Relaxed crystal structures

Ca2AgZn2P3 (P63/mmc), relaxed in r2SCAN:
{"group": "P6_3/mmc", "cell": {"a": 4.162, "c": 21.271}, "sites": [["Ca", "4e", 0, 0, 0.1566], ["Ag", "2c", "1/3", "2/3", 0.25], ["P", "2d", "1/3", "2/3", 0.75], ["P", "4f", "1/3", "2/3", 0.0742], ["Zn", "4f", "1/3", "2/3", 0.9574]]}

Sr2AgZn2P3 (P63/mmc), relaxed in r2SCAN:
{"group": "P6_3/mmc", "cell": {"a": 4.235, "c": 22.453}, "sites": [["Sr", "4e", 0, 0, 0.1546], ["Ag", "2c", "1/3", "2/3", 0.25], ["P", "2d", "1/3", "2/3", 0.75], ["P", "4f", "1/3", "2/3", 0.0698], ["Zn", "4f", "1/3", "2/3", 0.9596]]}

Sr2AgZn2P3 (P63mc), relaxed in r2SCAN:
{"group": "P6_3mc", "cell": {"a": 4.196, "c": 23.011}, "sites": [["Sr", "2a", 0, 0, 0.153], ["Sr", "2a", 0, 0, 0.8633], ["Zn", "2b", "1/3", "2/3", 0.2584], ["P", "2b", "1/3", "2/3", 0.7591], ["P", "2b", "1/3", "2/3", 0.0805], ["P", "2b", "1/3", "2/3", 0.4363], ["Ag", "2b", "1/3", "2/3", 0.5529], ["Zn", "2b", "1/3", "2/3", 0.9736]]}

Sr2AgZn2P3 (P-3m1), relaxed in r2SCAN:
{"group": "P-3m1", "cell": {"a": 4.234, "c": 22.463}, "sites": [["Sr", "1a", 0, 0, 0], ["Sr", "1b", 0, 0, 0.5], ["Sr", "2c", 0, 0, 0.3094], ["P", "2d", "1/3", "2/3", 0.0852], ["P", "2d", "1/3", "2/3", 0.7753], ["P", "2d", "1/3", "2/3", 0.4052], ["Zn", "2d", "1/3", "2/3", 0.1952], ["Zn", "2d", "1/3", "2/3", 0.8856], ["Ag", "2d", "1/3", "2/3", 0.5959]]}
